Relaxed structures from a DFT study of gaseous SnOF; name: fluorooxotin

They can include metastable forms and fragments. An ion may have rearranged or come apart. Learned potentials proposed many of the starting structures.

The neutral form of SnOF (1 F, 1 O and 1 Sn atoms, doublet), relaxed in ωB97X-D3(BJ):
3
pbc="F F F"
Sn 0.398 0.74 0.298
O -1.408 -0.063 0.573
F 1.01 -0.677 -0.871

The cation of SnOF (1 F, 1 O and 1 Sn atoms, charge +1, singlet), relaxed in ωB97X-D3(BJ):
3
pbc="F F F"
Sn -0.006 0.014 0.01
O -0.639 1.318 1.034
F 0.645 -1.331 -1.044

The anion of SnOF (1 F, 1 O and 1 Sn atoms, charge -1, singlet), relaxed in ωB97X-D3(BJ):
3
pbc="F F F"
Sn -0.34 0.207 0.692
O 1.232 0.95 0.038
F -0.892 -1.156 -0.73
